Relaxed surfaces of SbZr2N2 (P-3m1)

Miller indices refer to the conventional cell with roughly a = 3.6 Å, c = 7.5 Å. A slab's termination, or an adsorbate's site, needn't be the most stable one. Unless it was free, the lattice is the bulk crystal's, which may come from another functional.

A (0001) slab with Sb2 beyond the crystal's formula (N8Sb6Zr8), relaxed in r2SCAN:
22
Lattice="3.6155 0 0 0 6.2623 0 0 0 29.9384" pbc="T T F"
Sb 0 0.436 7.266
Sb 1.808 2.65 7.273
Zr 0 2.08 9.927
Zr 1.808 5.24 9.974
N 0 4.183 10.282
N 1.808 1.022 10.395
N 1.808 5.194 12.134
N 0 2.099 12.159
Zr 1.808 1.045 12.563
Zr 0 4.161 12.563
Sb 0 0 14.969
Sb 1.808 3.131 14.969
Zr 0 2.101 17.375
Zr 1.808 5.218 17.376
N 1.808 1.068 17.805
N 0 4.164 17.779
N 1.808 5.24 19.543
N 0 2.079 19.656
Zr 1.808 1.023 19.964
Zr 0 4.182 20.011
Sb 1.808 3.612 22.665
Sb 0 5.826 22.672
